Relaxed point defects in CuIn3Te2Sb2 (Cm)

Each is one defect in a periodic cell, named by the atoms that it adds and removes. Nearby atoms may have rearranged, and its site needn't be the most stable one. Unless it was free, the lattice is the bulk crystal's, which may come from another functional.

In in place of one Te atom (Cu6In19Sb12Te11, charge -1), relaxed in r2SCAN+rVV10:
48
Lattice="6.0865 -6.7713 7.6252 6.0865 6.7713 7.6252 -8.8506 -6.7713 7.6796" pbc="T T T"
Cu 0.045 -0.004 0.062
In -0.626 -2.322 3.789
Sb -0.283 0.002 5.366
Sb -0.189 -4.526 5.47
In 2.536 0.003 5.555
In 2.588 -4.5 5.651
Te 3.579 -2.192 7.103
Te 3.579 2.191 7.112
Te -3.938 -4.549 7.172
Cu -1.389 -4.555 7.715
Cu -1.048 0.009 7.758
Te 6.631 -4.507 8.836
Te 6.719 -0.004 8.847
Te 6.635 4.5 8.836
Te -0.847 -6.771 8.919
Te -0.921 -2.271 8.858
In 1.876 -2.185 9.396
In 1.889 2.191 9.416
In 1.913 -6.767 9.524
In -5.555 -4.46 9.535
Sb 2.68 -9.113 10.832
Sb 2.678 -4.415 10.825
Sb -4.747 -6.766 10.91
Sb 2.738 -0.006 10.918
In 5.459 -4.447 11.414
In 5.593 -0.005 11.433
In -1.975 -2.301 11.535
In -1.938 -6.774 11.565
Sb -1.427 -9.029 13.138
Sb -1.419 -4.52 13.138
Sb 5.909 -2.25 13.1
Sb -1.563 -0.005 13.092
In 1.401 -8.942 13.345
In 1.408 -4.591 13.34
In 8.684 -2.272 13.282
In 1.195 0 13.297
In 2.428 -6.767 14.693
Te 2.152 -2.219 14.802
Te 9.637 0.003 14.792
Cu -2.704 -9.003 15.341
Cu -2.7 -4.549 15.338
Cu 4.705 -2.221 15.341
Te 5.18 -4.492 16.496
In 0.743 -6.772 16.923
In 0.536 -2.307 17.167
Sb 1.317 -8.974 18.606
Sb 1.316 -4.57 18.607
In 4.108 -4.479 19.165

In in place of one Te atom (Cu6In19Sb12Te11, charge -3), relaxed in r2SCAN+rVV10:
48
Lattice="6.0865 -6.7713 7.6252 6.0865 6.7713 7.6252 -8.8506 -6.7713 7.6796" pbc="T T T"
In -0.588 -2.244 3.839
Sb -0.178 -4.507 5.462
Sb -0.068 -0.003 5.47
In 2.702 -0.004 5.496
In 2.601 -4.502 5.588
Te -3.968 -4.396 7.122
Te 3.546 -2.247 7.123
Te 3.539 2.247 7.115
Cu 6.092 2.274 7.634
Cu -8.797 -6.771 7.743
Cu -1.421 -4.518 7.694
Cu -0.939 0 7.844
Te 6.476 0.002 8.837
Te -0.825 -6.765 8.858
Te 6.646 -4.505 8.854
Te -0.757 -2.313 8.926
Te 6.646 4.505 8.854
In 1.947 -6.767 9.497
In -5.513 -4.393 9.523
In 1.974 -2.286 9.522
In 1.97 2.277 9.513
Sb -4.704 -6.77 10.773
Sb 2.704 -9.03 10.956
Sb 2.702 -4.515 10.977
Sb 2.693 0 10.977
In -1.961 -6.775 11.491
In 5.501 -4.529 11.467
In -2.012 -2.237 11.494
In 5.507 -0.002 11.474
Sb -1.548 -9.05 13.066
Sb -1.567 -4.492 13.061
Sb 5.912 -2.265 13.089
Sb -1.52 -0.001 13.116
In 8.692 -2.264 13.207
In 1.22 -8.642 13.413
In 1.196 -4.916 13.43
In 1.248 -0.005 13.42
Te 2.123 -2.384 14.745
Te 9.644 0.001 14.763
In 2.714 -6.778 14.871
Cu -2.746 -9.044 15.312
Cu 4.669 -2.242 15.321
Te 5.324 -4.456 16.547
In 0.492 -6.757 16.596
In 0.575 -2.373 17.143
Sb 1.28 -8.822 18.501
Sb 1.282 -4.708 18.511
In 4.08 -4.529 19.124

In in place of one Te atom (Cu6In19Sb12Te11, charge -2, atomic moments summing to 0.6 μB), relaxed in r2SCAN+rVV10:
48
Lattice="6.0865 -6.7713 7.6252 6.0865 6.7713 7.6252 -8.8506 -6.7713 7.6796" pbc="T T T"
Cu 0.047 -0.001 0.058
In -0.612 -2.271 3.808
Sb -0.179 0.001 5.432
Sb -0.188 -4.509 5.458
In 2.615 -0.002 5.52
In 2.588 -4.49 5.626
Te -3.957 -4.475 7.144
Te 3.57 -2.211 7.12
Te 3.564 2.21 7.116
Cu -1.41 -4.535 7.694
Cu -1.025 -0.008 7.81
Te 6.633 -4.503 8.844
Te 6.635 4.499 8.837
Te -0.841 -6.766 8.881
Te -0.836 -2.301 8.896
Te 6.623 0.004 8.851
In 1.923 -6.769 9.493
In -5.54 -4.427 9.525
In 1.925 -2.231 9.462
In 1.927 2.226 9.463
Sb -4.726 -6.769 10.839
Sb 2.688 -9.071 10.881
Sb 2.684 -4.471 10.89
Sb 2.723 -0.002 10.952
In 5.471 -4.496 11.439
In -1.95 -6.773 11.519
In -1.985 -2.276 11.521
In 5.556 -0.002 11.453
Sb -1.485 -9.03 13.105
Sb -1.482 -4.514 13.098
Sb 5.902 -2.263 13.091
Sb -1.543 -0.001 13.1
In 8.677 -2.279 13.253
In 1.317 -8.801 13.373
In 1.317 -4.741 13.384
In 1.217 0.001 13.354
In 2.569 -6.776 14.786
Te 2.138 -2.29 14.771
Te 9.64 0.001 14.767
Cu -2.718 -9.01 15.334
Cu -2.724 -4.533 15.321
Cu 4.685 -2.234 15.329
Te 5.252 -4.48 16.517
In 0.642 -6.766 16.802
In 0.549 -2.337 17.147
Sb 1.302 -8.915 18.574
Sb 1.304 -4.62 18.573
In 4.103 -4.496 19.145

In in place of one Sb atom (Cu6In19Sb11Te12, charge -2), relaxed in r2SCAN+rVV10:
48
Lattice="6.0865 -6.7713 7.6252 6.0865 6.7713 7.6252 -8.8506 -6.7713 7.6796" pbc="T T T"
Cu 0.032 -0.007 0.063
In -0.53 -2.229 3.843
Sb -0.153 -4.494 5.462
Sb -0.19 -0.005 5.514
In 2.605 -0.004 5.542
In 2.624 -4.476 5.602
Te -3.888 -4.517 7.197
Te 3.517 -2.254 7.207
Te 3.514 2.251 7.204
Cu -1.326 -4.522 7.724
Cu 6.095 -2.238 7.689
Cu 6.092 2.225 7.692
Cu -1.37 -0.007 7.763
Te 6.578 -4.499 8.828
Te 6.581 4.487 8.829
Te -0.77 -6.774 8.871
Te -0.846 -2.267 8.918
Te 6.632 -0.006 8.881
In 1.955 -6.772 9.457
In 1.897 -2.281 9.54
In 1.893 2.285 9.535
In -5.606 -4.727 9.552
Sb 2.742 -4.541 10.95
Sb 2.737 0.004 10.928
Sb 2.743 -9.003 10.951
In -4.614 -6.778 11.035
In -1.93 -6.777 11.48
In 5.555 -4.548 11.47
In -1.983 -2.289 11.541
In 5.543 0.001 11.496
Sb -1.512 -9.004 13.142
Sb -1.517 -4.548 13.142
Sb 5.941 -2.279 13.083
Sb -1.538 -0.004 13.113
In 8.718 -2.297 13.22
In 1.238 -9.041 13.328
In 1.233 -4.51 13.324
In 1.24 0 13.305
Te 9.658 0 14.717
Te 2.199 -2.26 14.814
Te 2.154 -6.772 14.873
Cu 4.761 -2.254 15.341
Te 5.237 -4.51 16.537
In 0.484 -2.052 17.168
In 0.527 -6.771 17.255
Sb 1.323 -9.124 18.502
Sb 1.322 -4.422 18.511
In 4.103 -4.489 19.166

In in place of one Cu atom (Cu5In19Sb12Te12, charge +2), relaxed in r2SCAN+rVV10:
48
Lattice="6.0865 -6.7713 7.6252 6.0865 6.7713 7.6252 -8.8506 -6.7713 7.6796" pbc="T T T"
In -0.612 -2.257 3.954
Sb -0.194 -4.544 5.49
Sb -0.165 -0.002 5.512
In 2.562 -4.426 5.609
In 2.596 0 5.652
Te -3.887 -4.5 7.208
Te 3.537 -2.245 7.185
Te 3.537 2.245 7.185
Cu 6.077 -2.2 7.663
Cu 6.077 2.194 7.665
Cu -1.341 -4.525 7.75
Cu -1.355 -0.007 7.751
Te -0.855 -6.777 8.89
Te -0.846 -2.264 8.863
Te 6.634 -0.004 8.852
Te 6.666 -4.335 8.968
Te 6.667 4.33 8.967
In 1.873 -2.237 9.514
In 1.873 2.246 9.515
In 1.844 -6.769 9.608
In -5.481 -4.506 9.557
Sb 2.719 -9.05 10.931
Sb 2.716 -4.487 10.929
Sb 2.769 0.003 10.913
Sb -4.73 -6.772 10.98
In -1.923 -6.772 11.497
In -1.943 -2.406 11.451
In 5.56 -0.001 11.464
In 5.47 -4.518 11.581
Sb -1.387 -0.004 12.823
Sb -1.534 -8.993 13.147
Sb -1.532 -4.552 13.15
Sb 5.891 -2.23 13.116
In 8.648 -2.349 13.232
In 1.228 -9.022 13.304
In 1.23 -4.523 13.305
In 1.352 -0.001 13.326
Te 2.196 -6.774 14.822
Te 2.199 -2.273 14.832
Te 9.466 -0.002 14.772
In -2.644 -0.003 15.293
Cu 4.745 -2.259 15.376
Te 5.24 -4.519 16.489
In 0.525 -6.771 17.121
In 0.608 -2.267 17.183
Sb 1.357 -8.998 18.59
Sb 1.357 -4.546 18.593
In 4.144 -4.372 19.078

Te in place of one Sb atom (Cu12In36Sb23Te25, charge +1), relaxed in r2SCAN+rVV10:
96
Lattice="13.555 0 7.598 2.7641 0 -15.3049 1.3821 13.5425 -7.6524" pbc="T T T"
Cu 4.166 13.541 -22.882
In 3.564 11.16 -19.151
Sb 3.989 9.019 -17.423
In 6.773 9.008 -17.314
Te 7.714 6.766 -15.765
Te 7.699 11.276 -15.756
Cu 2.795 4.512 -15.22
Cu 10.266 6.769 -15.238
Cu 2.78 9.022 -15.186
Cu 10.265 11.292 -15.247
Te 3.312 2.248 -14.085
Te 3.306 6.762 -14.064
Te 10.77 9.035 -14.103
Te 3.313 11.294 -14.088
In 13.511 9.02 -13.468
In 13.508 13.541 -13.494
In 6.05 2.283 -13.444
In 6.047 6.772 -13.43
In 6.039 11.286 -13.402
Sb 6.905 0.002 -12.069
Sb 6.91 4.52 -12.021
Sb 14.355 6.775 -12.038
Sb 6.901 9.024 -12.015
Sb 14.325 11.295 -12.038
In 2.179 2.384 -11.5
In 9.712 4.519 -11.461
In 9.704 9.026 -11.46
In 2.214 6.772 -11.432
In 2.223 11.297 -11.447
Te 2.673 0.002 -9.899
Sb 10.063 2.261 -9.849
Sb 2.606 4.526 -9.772
Sb 10.056 6.773 -9.843
Sb 2.591 9.037 -9.828
Sb 10.048 11.286 -9.846
In 12.834 2.26 -9.685
In 5.39 4.536 -9.662
In 12.826 6.77 -9.673
In 5.366 9.032 -9.651
In 12.814 11.279 -9.652
In 5.507 0.001 -9.647
Te 13.788 0 -8.16
Te 6.318 2.269 -8.103
Te 13.794 4.51 -8.148
Te 6.331 6.778 -8.113
Te 13.788 9.024 -8.14
Te 6.332 11.288 -8.121
Cu 1.431 0.008 -7.597
Cu 8.883 2.248 -7.594
Cu 8.884 6.77 -7.585
Cu 1.413 9.031 -7.569
Cu 8.884 11.289 -7.586
Cu 1.398 4.522 -7.536
Te 9.386 -0.001 -6.436
Te 1.931 2.256 -6.429
Te 9.387 4.506 -6.449
Te 1.924 6.782 -6.413
Te 9.392 9.03 -6.448
Te 1.932 11.294 -6.431
In 12.128 4.523 -5.816
In 4.664 6.775 -5.78
In 12.126 9.024 -5.803
In 4.67 11.263 -5.792
In 4.658 2.26 -5.748
Sb 5.52 0.001 -4.356
Sb 12.941 2.249 -4.386
Sb 5.517 4.525 -4.364
Sb 12.973 6.768 -4.386
Sb 5.529 9.026 -4.369
Sb 12.981 11.28 -4.399
In 8.319 0.002 -3.799
In 0.839 2.249 -3.79
In 8.32 4.52 -3.808
In 0.833 6.773 -3.78
In 8.33 9.026 -3.809
Sb 1.214 0.001 -2.169
Sb 8.665 2.262 -2.193
Sb 1.209 4.511 -2.174
Sb 8.673 6.773 -2.191
Sb 8.682 11.285 -2.197
In 3.984 0 -1.996
In 11.43 2.265 -2
In 3.984 4.513 -1.998
In 11.443 6.774 -2.022
In 11.453 11.283 -2.034
Te 12.427 0.001 -0.504
Te 4.948 2.256 -0.469
Te 12.405 4.52 -0.489
Te 12.412 9.034 -0.496
Cu 7.5 2.251 0.067
Te 8.024 -0.001 1.205
Te 8.01 4.511 1.205
In 10.743 4.519 1.849
In 10.765 0.001 1.851
Sb 11.598 2.265 3.256
In 6.962 0.002 3.848

Sb in place of one Te atom (Cu12In36Sb25Te23, charge -1), relaxed in r2SCAN+rVV10:
96
Lattice="13.555 0 7.598 2.7641 0 -15.3049 1.3821 13.5425 -7.6524" pbc="T T T"
In 3.571 11.29 -19.106
Sb 3.964 9.036 -17.488
In 6.736 9.032 -17.327
Te 7.699 6.774 -15.791
Te 7.703 11.285 -15.793
Cu 10.256 6.779 -15.254
Cu 10.263 11.294 -15.276
Cu 2.842 0.003 -15.185
Cu 2.789 4.521 -15.228
Cu 2.792 9.025 -15.226
Te 3.319 2.273 -14.069
Te 3.295 6.774 -14.073
Te 10.777 9.04 -14.114
Te 3.295 11.284 -14.074
In 6.032 6.776 -13.45
In 13.525 9.053 -13.472
In 6.035 11.291 -13.454
In 6.047 2.268 -13.434
Sb 14.341 6.779 -12.059
Sb 14.328 11.325 -12.059
Sb 6.892 0.001 -12.031
Sb 6.899 4.53 -12.031
Sb 6.887 9.033 -12.035
In 2.19 2.257 -11.451
In 9.703 4.517 -11.473
In 9.695 9.036 -11.48
In 2.205 6.774 -11.44
In 2.185 11.299 -11.446
Sb 10.085 2.272 -9.87
Sb 10.056 6.78 -9.862
Sb 10.05 11.292 -9.86
Sb 2.58 0.002 -9.833
Sb 2.583 4.513 -9.833
Sb 2.583 9.038 -9.836
In 5.352 0.001 -9.671
In 5.355 4.513 -9.674
In 12.829 6.762 -9.681
In 5.355 9.033 -9.668
In 12.825 11.284 -9.689
In 12.861 2.143 -9.607
Te 13.788 4.514 -8.168
Te 13.792 9.027 -8.164
Sb 13.919 0.001 -8.144
Te 6.32 2.259 -8.14
Te 6.317 6.771 -8.138
Te 6.32 11.289 -8.133
Cu 1.405 -0.001 -7.57
Cu 8.881 2.248 -7.624
Cu 1.41 4.518 -7.572
Cu 8.874 6.761 -7.602
Cu 1.406 9.022 -7.576
Cu 8.876 11.293 -7.598
Te 9.391 0 -6.459
Te 9.395 4.502 -6.461
Te 9.386 9.024 -6.464
Te 1.911 2.259 -6.421
Te 1.913 6.771 -6.42
Te 1.936 11.272 -6.418
In 12.176 0.002 -5.96
In 4.651 2.254 -5.801
In 12.143 4.493 -5.819
In 4.65 6.769 -5.797
In 12.128 9.03 -5.827
In 4.663 11.276 -5.782
Sb 5.519 0.002 -4.386
Sb 12.947 2.221 -4.405
Sb 5.504 4.511 -4.382
Sb 12.958 6.767 -4.405
Sb 5.518 9.016 -4.378
Sb 12.938 11.271 -4.386
In 8.328 0.002 -3.839
In 0.801 2.248 -3.793
In 8.313 4.51 -3.827
In 0.823 6.772 -3.787
In 8.322 9.029 -3.821
Sb 1.205 0.002 -2.162
Sb 8.668 2.254 -2.207
Sb 1.201 4.51 -2.182
Sb 8.672 6.767 -2.209
Sb 8.704 11.275 -2.217
In 3.977 0.001 -2.031
In 11.443 2.26 -2.036
In 3.972 4.511 -2.015
In 11.446 6.781 -2.028
In 11.481 11.4 -1.955
Te 12.403 0.002 -0.504
Te 4.939 2.256 -0.48
Te 12.41 4.517 -0.511
Te 12.406 9.031 -0.516
Cu 7.494 2.249 0.055
Te 8.01 0 1.212
Te 8.004 4.517 1.189
In 10.746 4.516 1.826
In 10.757 0.001 1.85
Sb 11.555 2.274 3.267
In 6.93 0.001 3.855
